Relaxed structures from a DFT study of an O vacancy near the interface of Al2O3 on 4H-SiC(0001)

They can include metastable forms and reference structures, such as a clean host or a free molecule. Learned potentials proposed many of the starting structures, and made any amorphous part.

A periodic cell (Al50C75H4O80Si75, charge +2), relaxed in HSE06:
284
Lattice="11.0974 0 0 -0.4268 11.0892 0 0.2194 0.2714 24.2736" pbc="T T T"
C 8.149 0.83 0.123
C 7.291 3.788 0.202
C 4.254 4.51 0.235
C 6.449 6.708 0.22
C 3.395 7.601 0.193
C 0.422 8.259 0.248
C 5.566 9.676 0.19
C 0.021 0.173 0.303
C 5.154 1.581 0.337
C 10.287 3.115 0.257
C 1.241 5.277 0.349
C 8.676 8.961 0.254
C 2.604 10.565 0.288
C 2.177 2.402 0.423
C 9.434 6.027 0.413
Si 6.46 0.315 0.82
Si 8.574 2.551 0.811
Si 4.705 6.269 0.77
Si 1.687 7.062 0.845
Si 6.881 8.451 0.796
Si 0.428 1.89 0.945
Si 5.587 3.324 0.871
Si 7.705 5.498 0.899
Si 3.899 9.269 0.906
Si 0.863 9.976 0.863
Si 8.982 10.729 0.882
Si 3.475 1.142 1.023
Si 2.595 4.113 1.044
Si 9.893 7.743 1.002
Si 10.666 4.785 1.062
C 6.447 0.337 2.73
C 8.573 2.558 2.731
C 4.709 6.284 2.7
C 6.891 8.48 2.709
C 0.468 1.854 2.815
C 5.584 3.317 2.761
C 7.711 5.513 2.78
C 1.739 7.01 2.752
C 9.863 7.746 2.845
C 3.87 9.246 2.772
C 0.898 9.983 2.758
C 8.999 10.707 2.767
C 3.453 1.114 2.852
C 2.591 4.081 2.873
C 10.694 4.785 2.886
Si 1.737 0.605 3.435
Si 9.845 1.342 3.412
Si 6.869 2.067 3.379
Si 8.973 4.273 3.436
Si 5.997 5.045 3.388
Si 3.029 5.812 3.427
Si 8.142 7.244 3.41
Si 5.168 7.995 3.363
Si 2.166 8.736 3.402
Si 10.285 9.484 3.417
Si 7.296 10.2 3.387
Si 4.323 10.953 3.421
Si 3.893 2.84 3.454
Si 0.886 3.559 3.484
Si 0.046 6.52 3.458
C 1.746 0.587 5.314
C 9.852 1.332 5.302
C 6.865 2.06 5.28
C 3.887 2.815 5.327
C 0.897 3.544 5.347
C 8.99 4.276 5.317
C 6.004 5.032 5.284
C 3.032 5.78 5.312
C 0.048 6.504 5.33
C 8.143 7.242 5.298
C 5.164 7.983 5.268
C 2.174 8.72 5.295
C 10.288 9.471 5.301
C 7.294 10.192 5.281
C 4.312 10.938 5.302
Si 6.446 0.332 5.919
Si 3.457 1.079 5.93
Si 0.465 1.813 5.941
Si 8.564 2.551 5.931
Si 5.6 3.303 5.924
Si 2.607 4.048 5.946
Si 10.705 4.774 5.945
Si 7.713 5.517 5.923
Si 4.739 6.264 5.927
Si 1.753 6.998 5.945
Si 9.855 7.74 5.923
Si 6.864 8.471 5.92
Si 3.886 9.209 5.922
Si 0.898 9.948 5.931
Si 8.999 10.693 5.92
C 6.438 0.318 7.805
C 3.459 1.068 7.811
C 0.474 1.799 7.819
C 8.564 2.54 7.816
C 5.606 3.293 7.81
C 2.611 4.029 7.827
C 10.71 4.759 7.822
C 7.726 5.51 7.803
C 4.743 6.25 7.815
C 1.754 6.975 7.827
C 9.859 7.729 7.799
C 6.862 8.46 7.807
C 3.884 9.2 7.818
C 0.904 9.929 7.811
C 9 10.681 7.803
Si 8.134 0.809 8.437
Si 5.171 1.561 8.424
Si 2.186 2.299 8.441
Si 10.278 3.023 8.43
Si 4.324 4.521 8.44
Si 9.433 6.004 8.435
Si 0.47 8.202 8.44
Si 8.569 8.951 8.428
Si 2.605 10.435 8.448
Si 10.718 11.153 8.428
Si 7.308 3.799 8.451
Si 1.321 5.246 8.457
Si 6.454 6.733 8.454
Si 3.461 7.475 8.453
Si 5.591 9.684 8.465
C 8.114 0.787 10.338
C 5.172 1.561 10.301
C 2.193 2.292 10.349
C 10.268 2.994 10.307
C 4.329 4.501 10.336
C 9.454 6.002 10.305
C 6.463 6.715 10.34
C 0.483 8.178 10.331
C 8.569 8.942 10.303
C 10.724 11.128 10.312
C 7.322 3.803 10.366
C 1.321 5.214 10.364
C 3.454 7.46 10.352
C 5.584 9.665 10.385
C 2.606 10.437 10.358
Si 3.478 1.078 10.945
Si 0.47 1.772 10.89
Si 8.558 2.508 10.883
Si 5.624 3.276 10.91
Si 2.624 4.012 10.931
Si 10.682 4.727 10.941
Si 4.761 6.233 10.943
Si 1.748 6.93 10.947
Si 9.858 7.722 10.918
Si 0.902 9.895 10.941
Si 8.996 10.654 10.884
Si 6.4 0.307 10.982
Si 7.782 5.543 11.017
Si 6.88 8.425 11.004
Si 3.871 9.18 10.959
H 0.501 1.717 12.366
H 4.73 6.207 12.435
O 10.561 4.62 12.525
O 9.08 10.689 12.527
O 6.177 0.377 12.633
O 3.611 1.163 12.637
O 8.451 2.428 12.553
O 5.63 3.171 12.589
O 2.791 3.995 12.616
O 7.988 5.681 12.649
O 1.836 6.877 12.608
O 9.766 7.862 12.571
O 6.948 8.28 12.606
O 3.731 9.281 12.629
O 0.89 9.694 12.596
Al 4.064 2.881 13.516
Al 8.143 7.345 13.509
Al 4.22 10.88 13.487
Al 9.358 3.982 13.634
Al 2.072 8.444 13.613
Al 10.166 9.386 13.601
Al 9.565 0.964 13.749
Al 6.904 2.277 13.705
Al 2.548 5.323 13.927
O 10.335 2.52 14.139
O 10.428 11.016 14.443
O 7.958 0.965 14.592
O 5.107 1.863 14.629
O 7.732 3.68 14.584
O 8.803 8.763 14.612
O 3.934 4.299 14.718
O 2.863 6.981 14.717
O 0.518 8.744 14.719
O 2.73 10.054 14.676
Al 1.028 10.861 14.887
O 1.977 1.463 15.022
O 1.278 4.388 14.965
O 9.763 5.096 15.049
Al 0.697 2.631 15.084
O 7.651 6.721 15.219
O 5.084 10.53 15.267
Al 7.983 5.039 15.7
Al 6.71 11.16 15.798
Al 0.137 5.317 15.956
Al 3.797 9.51 16.11
Al 4.749 1.171 16.224
Al 8.163 8.251 16.151
Al 4.435 4.215 16.389
Al 2.826 7.016 16.465
Al 0.325 8.449 16.455
O 0.933 6.758 16.564
O 10.894 2.212 16.655
O 0.48 10.461 16.683
O 6.2 4.273 16.773
O 4.497 7.914 16.775
O 7.463 9.901 16.761
O 6.401 1.311 16.94
O 2.262 8.726 16.921
O 4.026 2.582 17.115
O 3.249 5.378 17.222
O 3.461 10.937 17.235
O 8.9 4.974 17.339
O 9.731 8.208 17.252
Al 0.201 0.809 17.639
O 0.348 4.53 17.614
Al 6.81 2.897 17.744
O 7.284 7.424 17.663
Al 10.011 3.421 17.762
Al 1.835 10.226 17.841
Al 5.598 7.72 18.141
O 8.472 2.532 18.264
Al 1.919 4.909 18.343
Al 8.749 6.524 18.258
O 1.862 0.791 18.488
Al 7.344 9.979 18.526
O 9.584 10.987 18.532
Al 3.276 1.889 18.554
O 5.624 9.396 18.795
O 0.743 9.067 18.897
Al 9.982 9.046 19.107
O 10.695 2.355 19.17
O 2.366 3.337 19.158
Al 9.126 1.254 19.44
O 6.069 3.553 19.383
O 7.361 0.395 19.458
O 5.177 6.562 19.523
O 9.985 7.041 19.519
O 4.691 1.242 19.597
O 7.95 5.645 19.637
O 1.767 6.118 19.628
O 8.239 9.01 19.635
Al 5.232 10.815 19.752
Al 6.315 5.236 19.921
Al 1.361 7.829 20.001
Al 0.987 2.753 20.137
O 3.006 8.348 20.532
Al 5.672 2.402 20.652
Al 9.146 6.151 20.828
O 10.189 9.588 20.932
O 1.585 1.385 21.086
Al 4.219 7.159 21.055
O 9.628 1.004 21.168
O 0.661 4.118 21.196
O 4.58 10.328 21.334
Al 1.581 5.694 21.471
Al 8.53 9.125 21.465
O 0.616 7.261 21.554
Al -0.137 11.171 21.575
O 7.162 2.325 21.733
O 4.298 2.777 21.684
O 3.411 5.623 21.679
O 6.444 5.145 21.756
O 8.297 7.332 21.803
O 5.681 7.899 21.805
O 1.231 9.866 21.83
O 9.254 4.682 21.934
Al 2.957 9.596 21.991
O 7.26 10.303 21.966
Al 2.926 1.599 22.241
Al 8.306 0.889 22.392
Al 7.635 3.949 22.518
Al 5.716 9.596 22.53
Al 6.796 6.785 22.58
Al 0.113 8.673 22.618
Al 3.888 4.233 22.733
Al 10.828 4.13 22.755
O 3.503 8.239 23.034
O 9.404 9.199 23.131
O 2.963 11.178 23.087
O 0.199 0.677 23.179
O 2.524 2.976 23.245
O 1.112 5.302 23.209
H 5.343 1.83 23.52
H 9.7 6.337 23.596

A periodic cell (Al50C75H4O80Si75, charge +1, net moment 1 μB), relaxed in HSE06:
284
Lattice="11.0974 0 0 -0.4268 11.0892 0 0.2194 0.2714 24.2736" pbc="T T T"
C 8.162 0.809 0.139
C 10.293 3.102 0.246
C 7.299 3.77 0.206
C 4.278 4.483 0.202
C 6.45 6.691 0.209
C 3.384 7.564 0.225
C 0.415 8.239 0.248
C 5.555 9.658 0.165
C 0.013 0.147 0.293
C 5.164 1.559 0.337
C 8.666 8.939 0.253
C 2.599 10.539 0.308
C 2.213 2.381 0.363
C 1.248 5.26 0.357
C 9.437 6.011 0.417
Si 6.468 0.293 0.809
Si 8.581 2.532 0.809
Si 4.708 6.24 0.763
Si 6.871 8.436 0.781
Si 0.45 1.874 0.894
Si 5.598 3.304 0.869
Si 7.705 5.481 0.892
Si 1.678 7.042 0.865
Si 3.899 9.244 0.907
Si 0.857 9.955 0.862
Si 8.982 10.708 0.893
Si 3.483 1.122 1.017
Si 2.616 4.092 0.999
Si 9.889 7.727 1.005
Si 10.673 4.766 1.061
C 6.45 0.319 2.729
C 8.579 2.545 2.732
C 4.712 6.264 2.699
C 6.887 8.466 2.705
C 3.459 1.099 2.85
C 0.48 1.838 2.784
C 5.59 3.301 2.763
C 2.599 4.061 2.845
C 7.713 5.5 2.779
C 1.733 6.994 2.768
C 3.873 9.229 2.776
C 0.894 9.967 2.761
C 8.998 10.687 2.778
C 10.696 4.769 2.887
C 9.862 7.732 2.851
Si 1.741 0.591 3.425
Si 9.854 1.328 3.4
Si 6.874 2.05 3.375
Si 3.897 2.826 3.446
Si 8.975 4.26 3.434
Si 6 5.03 3.387
Si 3.029 5.792 3.418
Si 8.14 7.231 3.408
Si 5.168 7.978 3.361
Si 2.166 8.723 3.403
Si 10.285 9.468 3.422
Si 7.294 10.185 3.387
Si 4.327 10.938 3.418
Si 0.894 3.542 3.466
Si 0.043 6.505 3.463
C 1.748 0.578 5.31
C 9.86 1.324 5.297
C 6.87 2.05 5.279
C 3.891 2.806 5.324
C 0.901 3.534 5.338
C 8.992 4.267 5.318
C 6.008 5.022 5.285
C 3.034 5.768 5.309
C 0.047 6.494 5.336
C 8.145 7.233 5.299
C 5.166 7.972 5.269
C 2.176 8.711 5.298
C 10.29 9.46 5.308
C 7.297 10.182 5.285
C 4.316 10.928 5.303
Si 6.449 0.324 5.919
Si 3.46 1.071 5.926
Si 0.47 1.805 5.939
Si 8.569 2.542 5.928
Si 5.604 3.294 5.921
Si 2.61 4.038 5.942
Si 10.708 4.764 5.945
Si 7.717 5.509 5.925
Si 4.741 6.254 5.925
Si 1.754 6.988 5.945
Si 9.856 7.731 5.928
Si 6.867 8.462 5.922
Si 3.888 9.201 5.921
Si 0.9 9.94 5.933
Si 9.002 10.685 5.92
C 6.444 0.315 7.805
C 3.463 1.064 7.809
C 0.479 1.795 7.82
C 8.569 2.537 7.816
C 5.611 3.29 7.809
C 2.614 4.024 7.826
C 10.713 4.755 7.826
C 7.731 5.508 7.807
C 4.746 6.245 7.814
C 1.756 6.971 7.829
C 9.86 7.726 7.806
C 6.867 8.457 7.809
C 3.887 9.195 7.818
C 0.908 9.924 7.816
C 9.004 10.679 7.806
Si 8.14 0.807 8.441
Si 5.176 1.559 8.424
Si 2.192 2.294 8.444
Si 10.282 3.019 8.433
Si 4.328 4.516 8.439
Si 9.436 6.004 8.444
Si 0.471 8.198 8.45
Si 8.574 8.95 8.438
Si 10.722 11.15 8.434
Si 7.313 3.797 8.455
Si 1.326 5.242 8.46
Si 6.456 6.731 8.456
Si 3.463 7.47 8.453
Si 5.595 9.681 8.462
Si 2.609 10.432 8.451
C 8.122 0.792 10.343
C 5.179 1.563 10.299
C 10.274 2.996 10.31
C 4.334 4.501 10.334
C 9.457 6.011 10.318
C 6.464 6.72 10.342
C 3.456 7.459 10.35
C 0.482 8.178 10.345
C 8.572 8.949 10.317
C 10.731 11.129 10.318
C 2.202 2.291 10.354
C 7.329 3.81 10.371
C 1.327 5.214 10.367
C 5.587 9.669 10.375
C 2.611 10.437 10.359
Si 0.477 1.774 10.895
Si 8.563 2.515 10.895
Si 5.631 3.278 10.913
Si 2.631 4.012 10.936
Si 10.685 4.731 10.942
Si 4.763 6.234 10.942
Si 9.004 10.663 10.903
Si 6.407 0.309 10.979
Si 3.49 1.076 10.954
Si 7.782 5.557 11.033
Si 1.753 6.931 10.955
Si 9.857 7.731 10.951
Si 6.877 8.434 11.006
Si 3.878 9.179 10.954
Si 0.909 9.894 10.954
H 0.507 1.725 12.371
H 4.727 6.206 12.433
O 10.561 4.63 12.523
O 9.1 10.716 12.544
O 6.192 0.37 12.621
O 3.638 1.158 12.641
O 8.459 2.444 12.565
O 5.64 3.182 12.588
O 2.802 4.003 12.618
O 1.842 6.878 12.617
O 9.748 7.893 12.609
O 6.927 8.305 12.608
O 3.754 9.272 12.614
O 0.898 9.692 12.605
O 7.974 5.725 12.659
Al 4.073 2.892 13.525
Al 8.115 7.398 13.547
Al 4.254 10.846 13.477
Al 2.048 8.453 13.639
Al 6.916 2.309 13.732
Al 9.376 4.002 13.652
Al 10.157 9.41 13.659
Al 9.58 0.986 13.775
Al 2.568 5.353 13.928
O 10.354 2.545 14.153
O 10.456 11.048 14.47
O 7.971 0.983 14.607
O 5.145 1.911 14.634
O 7.751 3.717 14.59
O 8.732 8.865 14.646
O 2.73 10.048 14.647
O 3.953 4.332 14.716
O 2.867 7.011 14.725
O 0.498 8.75 14.746
O 1.292 4.44 14.947
Al 1.07 10.9 14.903
O 2.018 1.512 14.972
O 9.783 5.134 15.04
Al 0.734 2.678 15.077
O 5.118 10.5 15.192
O 7.676 6.776 15.25
Al 8.005 5.086 15.705
Al 6.704 11.161 15.802
Al 0.156 5.382 15.945
Al 3.814 9.533 16.081
Al 4.748 1.248 16.225
Al 8.159 8.344 16.232
Al 4.456 4.266 16.394
Al 2.837 7.057 16.48
Al 0.36 8.524 16.521
O 0.942 6.813 16.582
O 10.979 2.254 16.656
O 0.581 10.494 16.688
O 6.221 4.302 16.776
O 4.531 7.934 16.772
O 6.4 1.332 16.915
O 2.305 8.757 16.933
O 7.369 9.971 16.911
O 4.018 2.647 17.111
O 3.49 10.992 17.129
O 3.26 5.417 17.229
O 9.734 8.358 17.247
O 8.927 5.019 17.325
Al 0.275 0.821 17.583
O 0.38 4.576 17.575
Al 6.865 2.897 17.71
Al 10.065 3.465 17.743
O 7.283 7.424 17.694
Al 1.92 10.242 17.956
O 8.55 2.558 18.118
Al 5.609 7.73 18.162
Al 1.924 4.939 18.348
Al 8.68 6.483 18.298
O 1.869 0.879 18.462
O 9.688 11.091 18.546
Al 3.274 1.966 18.562
Al 7.073 10.245 18.697
O 0.682 9.048 18.858
O 5.482 9.416 18.877
Al 9.894 9.186 19.032
O 10.677 2.514 19.224
O 2.372 3.392 19.192
Al 9.188 1.36 19.425
O 6.131 3.422 19.357
O 7.371 0.752 19.544
O 4.584 1.134 19.523
O 5.184 6.51 19.518
O 9.887 7.064 19.507
O 1.734 6.124 19.64
O 8.146 9.214 19.606
Al 4.199 10.412 19.587
O 7.913 5.568 19.657
Al 6.277 5.114 19.925
Al 1.275 7.828 19.999
Al 1.009 2.758 20.175
Al 5.972 2.001 20.456
O 2.961 8.276 20.57
Al 9.108 6.154 20.828
O 10.159 9.569 20.913
Al 4.207 7.092 21.03
O 9.71 1.009 21.146
O 1.624 1.372 21.112
O 0.671 4.118 21.231
Al 8.491 9.15 21.425
O 4.417 10.281 21.357
Al 1.6 5.679 21.487
O 4.513 2.616 21.622
O 3.441 5.538 21.648
O 0.559 7.228 21.559
Al -0.139 11.165 21.555
O 8.22 7.354 21.742
O 7.296 2.305 21.763
O 6.4 5.115 21.773
O 5.62 7.904 21.806
O 1.183 9.833 21.846
O 9.24 4.713 21.955
O 7.251 10.338 21.969
Al 2.881 9.515 22.082
Al 3.092 1.543 22.155
Al 8.396 0.897 22.39
Al 7.627 3.929 22.517
Al 5.69 9.637 22.468
Al 4.052 4.125 22.645
Al 6.753 6.786 22.559
Al 0.049 8.648 22.615
Al 10.813 4.156 22.754
O 3.426 8.148 23.075
O 9.366 9.135 23.126
O 2.926 11.128 23.118
O 11.127 0.574 23.177
O 2.661 2.911 23.187
O 1.118 5.301 23.224
H 5.364 1.822 23.519
H 9.701 6.327 23.6

A periodic cell (Al50C75H4O80Si75, charge +1, net moment 1 μB), relaxed in HSE06:
284
Lattice="11.0974 0 0 -0.4268 11.0892 0 0.2194 0.2714 24.2736" pbc="T T T"
C 8.179 0.82 0.182
C 10.306 3.103 0.242
C 7.305 3.764 0.221
C 4.287 4.478 0.2
C 6.47 6.69 0.21
C 3.403 7.536 0.229
C 8.704 8.921 0.234
C 5.596 9.681 0.167
C -0.003 0.149 0.259
C 5.179 1.556 0.337
C 0.446 8.2 0.287
C 2.628 10.52 0.263
C 2.223 2.37 0.352
C 1.263 5.254 0.359
C 9.449 5.999 0.418
Si 6.489 0.308 0.829
Si 8.593 2.536 0.826
Si 4.732 6.224 0.763
Si 6.895 8.437 0.772
Si 0.859 9.951 0.817
Si 0.459 1.87 0.881
Si 5.605 3.299 0.873
Si 7.714 5.473 0.894
Si 1.705 7.016 0.901
Si 3.939 9.234 0.884
Si 8.99 10.701 0.898
Si 3.497 1.115 0.996
Si 2.628 4.08 0.993
Si 9.904 7.708 1.021
Si 10.687 4.758 1.063
C 6.461 0.321 2.741
C 8.592 2.547 2.744
C 4.725 6.258 2.697
C 6.902 8.464 2.7
C 0.905 9.968 2.729
C 3.466 1.088 2.832
C 0.487 1.83 2.773
C 5.596 3.296 2.766
C 2.607 4.055 2.841
C 7.724 5.497 2.781
C 1.749 6.985 2.786
C 3.887 9.223 2.756
C 9.007 10.675 2.779
C 10.707 4.765 2.888
C 9.873 7.723 2.859
Si 1.749 0.586 3.415
Si 9.863 1.322 3.399
Si 6.884 2.05 3.382
Si 3.904 2.817 3.441
Si 8.986 4.259 3.441
Si 6.011 5.024 3.389
Si 3.044 5.782 3.424
Si 8.148 7.227 3.412
Si 5.182 7.973 3.355
Si 2.178 8.723 3.392
Si 10.297 9.464 3.418
Si 7.303 10.181 3.392
Si 4.337 10.933 3.413
Si 0.903 3.535 3.463
Si 0.055 6.497 3.472
C 1.754 0.573 5.302
C 9.867 1.319 5.296
C 6.877 2.049 5.283
C 3.896 2.799 5.319
C 0.908 3.528 5.336
C 9.001 4.266 5.322
C 6.016 5.02 5.286
C 3.042 5.762 5.311
C 0.055 6.49 5.34
C 8.152 7.231 5.301
C 5.173 7.97 5.265
C 2.183 8.711 5.29
C 10.301 9.457 5.303
C 7.304 10.178 5.286
C 4.321 10.924 5.297
Si 6.455 0.322 5.917
Si 3.465 1.066 5.925
Si 0.477 1.8 5.938
Si 8.577 2.54 5.93
Si 5.609 3.291 5.921
Si 2.616 4.032 5.942
Si 10.716 4.76 5.949
Si 7.724 5.507 5.927
Si 4.749 6.252 5.926
Si 1.762 6.987 5.944
Si 9.864 7.729 5.93
Si 6.873 8.46 5.923
Si 3.894 9.199 5.919
Si 0.908 9.937 5.933
Si 9.011 10.681 5.92
C 6.447 0.314 7.801
C 3.466 1.061 7.807
C 0.483 1.792 7.821
C 8.574 2.535 7.816
C 5.613 3.288 7.806
C 2.617 4.022 7.824
C 10.719 4.753 7.828
C 7.735 5.506 7.806
C 4.75 6.245 7.813
C 1.761 6.971 7.829
C 9.865 7.725 7.807
C 6.871 8.455 7.809
C 3.89 9.194 7.816
C 0.912 9.922 7.816
C 9.009 10.676 7.806
Si 8.143 0.805 8.44
Si 5.178 1.557 8.422
Si 2.196 2.292 8.446
Si 10.286 3.017 8.436
Si 4.33 4.516 8.438
Si 9.44 6.004 8.445
Si 8.578 8.948 8.441
Si 10.726 11.147 8.438
Si 7.316 3.795 8.452
Si 1.331 5.242 8.46
Si 6.46 6.729 8.456
Si 3.467 7.47 8.455
Si 0.475 8.197 8.454
Si 5.598 9.681 8.46
Si 2.611 10.43 8.455
C 8.124 0.793 10.338
C 5.178 1.564 10.295
C 10.274 2.995 10.313
C 4.334 4.503 10.332
C 9.457 6.012 10.318
C 6.466 6.718 10.339
C 8.573 8.949 10.319
C 10.731 11.126 10.325
C 2.203 2.292 10.354
C 7.329 3.81 10.364
C 1.329 5.217 10.367
C 3.458 7.46 10.352
C 0.482 8.176 10.352
C 5.59 9.671 10.368
C 2.608 10.437 10.364
Si 0.479 1.774 10.899
Si 8.559 2.514 10.894
Si 5.63 3.28 10.908
Si 2.631 4.014 10.937
Si 10.686 4.732 10.941
Si 4.764 6.235 10.942
Si 9.002 10.664 10.907
Si 6.409 0.312 10.976
Si 3.491 1.078 10.958
Si 7.783 5.553 11.027
Si 1.755 6.933 10.961
Si 9.854 7.731 10.961
Si 6.876 8.433 11.002
Si 3.882 9.183 10.957
Si 0.907 9.891 10.969
H 0.516 1.723 12.374
H 4.732 6.206 12.433
O 10.559 4.642 12.521
O 9.082 10.721 12.549
O 6.193 0.381 12.616
O 3.64 1.166 12.643
O 8.436 2.45 12.559
O 5.633 3.196 12.581
O 2.796 4.013 12.619
O 1.838 6.878 12.625
O 9.732 7.893 12.62
O 6.915 8.292 12.602
O 3.777 9.281 12.607
O 0.879 9.679 12.62
O 7.978 5.709 12.657
Al 4.072 2.918 13.523
Al 8.095 7.389 13.55
Al 4.257 10.84 13.465
Al 9.35 4.03 13.638
Al 6.902 2.321 13.735
Al 1.989 8.45 13.68
Al 10.118 9.408 13.69
Al 9.555 0.997 13.778
Al 2.554 5.378 13.929
O 10.332 2.561 14.122
O 10.423 11.053 14.483
O 7.949 0.997 14.615
O 5.141 1.945 14.636
O 7.73 3.731 14.585
O 2.686 10.033 14.625
O 3.947 4.365 14.715
O 8.683 8.86 14.653
O 2.816 7.03 14.751
O 0.442 8.749 14.793
O 1.273 4.476 14.938
Al 1.044 10.912 14.906
O 1.972 1.53 14.965
Al 0.708 2.719 15.044
O 9.765 5.154 15.03
O 7.625 6.767 15.243
O 5.101 10.495 15.16
Al 7.98 5.084 15.71
Al 6.661 11.181 15.804
Al 0.136 5.415 15.943
Al 3.783 9.563 16.065
Al 4.714 1.302 16.224
Al 8.065 8.339 16.224
Al 4.45 4.3 16.397
Al 2.812 7.095 16.508
O 10.941 2.327 16.619
O 0.908 6.839 16.637
Al 0.332 8.555 16.602
O 0.55 10.527 16.7
O 6.202 4.307 16.824
O 4.495 7.96 16.784
O 6.361 1.343 16.926
O 2.279 8.797 16.939
O 7.315 9.979 16.911
O 3.412 11.055 17.027
O 3.979 2.693 17.103
O 3.255 5.448 17.237
O 8.927 5.067 17.307
O 9.614 8.324 17.282
Al 0.278 0.906 17.524
O 0.379 4.606 17.569
Al 10.04 3.523 17.731
O 7.198 7.427 17.688
Al 6.802 2.889 17.796
Al 1.95 10.305 17.941
O 8.519 2.634 18.123
Al 5.541 7.755 18.202
Al 1.928 4.936 18.337
Al 8.613 6.511 18.267
O 9.639 11.214 18.447
O 1.818 0.933 18.452
Al 3.253 1.988 18.556
O 0.487 8.916 18.717
Al 6.992 10.262 18.694
O 5.428 9.434 18.907
Al 9.801 9.472 18.894
O 10.664 2.587 19.202
O 2.363 3.416 19.209
Al 9.155 1.446 19.404
O 6.083 3.349 19.445
O 7.403 0.766 19.506
O 4.462 1.101 19.497
O 9.955 6.745 19.523
O 7.793 5.586 19.605
O 1.704 6.158 19.616
O 5.138 6.582 19.61
O 8.13 9.215 19.553
Al 0.488 7.447 19.719
Al 4.166 10.341 19.816
Al 6.171 5.078 19.952
Al 0.991 2.769 20.177
Al 5.933 1.741 20.557
O 3.391 8.85 20.71
Al 8.984 5.989 20.819
O 10.168 9.646 20.765
O 9.768 1.093 21.094
O 1.611 1.378 21.136
O 0.692 4.154 21.232
Al 4.259 7.312 21.154
O 5.001 10.952 21.318
Al 8.565 9.131 21.372
Al 1.636 5.731 21.481
O 0.563 7.262 21.518
O 4.509 2.666 21.632
Al -0.166 11.188 21.556
O 3.459 5.66 21.661
O 8.263 7.327 21.68
O 7.331 2.259 21.81
O 6.406 5.152 21.799
O 5.72 8.09 21.875
O 9.213 4.633 21.956
O 7.496 10.37 22.035
Al 3.137 1.57 22.106
O 1.062 9.883 22.062
Al 2.718 9.486 22.253
Al 8.553 0.943 22.435
Al 7.581 3.884 22.534
Al 5.859 9.875 22.452
Al 4.053 4.169 22.627
Al 6.786 6.853 22.556
Al 10.829 4.162 22.749
Al 0.06 8.565 22.695
O 3.036 11.104 23.042
O 3.395 8.071 23.063
O 9.43 9.04 23.104
O 10.927 0.591 23.169
O 2.656 2.906 23.179
O 1.121 5.343 23.22
H 5.393 1.816 23.519
H 9.705 6.318 23.6
